Relaxed crystal structures

PbO (I4/mmm), relaxed in r2SCAN:
{"group": "I4/mmm", "cell": {"a": 3.972, "c": 14.377}, "sites": [["Pb", "4e", 0, 0, 0.3336], ["O", "4d", 0, 0.5, 0.25]]}

PbO (I4/mmm), relaxed in r2SCAN:
{"group": "I4/mmm", "cell": {"a": 3.983, "c": 25.028}, "sites": [["Pb", "4e", 0, 0, 0.0954], ["Pb", "4e", 0, 0, 0.3091], ["O", "8g", 0, 0.5, 0.1432]]}

PbO (P4/ncc), relaxed in r2SCAN:
{"group": "P4/ncc", "origin": 2, "cell": {"a": 8.89, "c": 12.796}, "sites": [["Pb", "4c", 0.25, 0.25, 0.1014], ["Pb", "16g", 0.654, 0.4546, 0.0917], ["O", "4b", 0.75, 0.25, 0], ["O", "16g", 0.4485, 0.3516, 0.0069]]}

PbO (Cmcm), relaxed in r2SCAN:
{"group": "Cmcm", "cell": {"a": 3.868, "b": 23.271, "c": 4.106}, "sites": [["Pb", "4c", 0, 0.0841, 0.25], ["Pb", "4c", 0, 0.3135, 0.25], ["O", "4c", 0, 0.8674, 0.25], ["O", "4c", 0, 0.6381, 0.25]]}
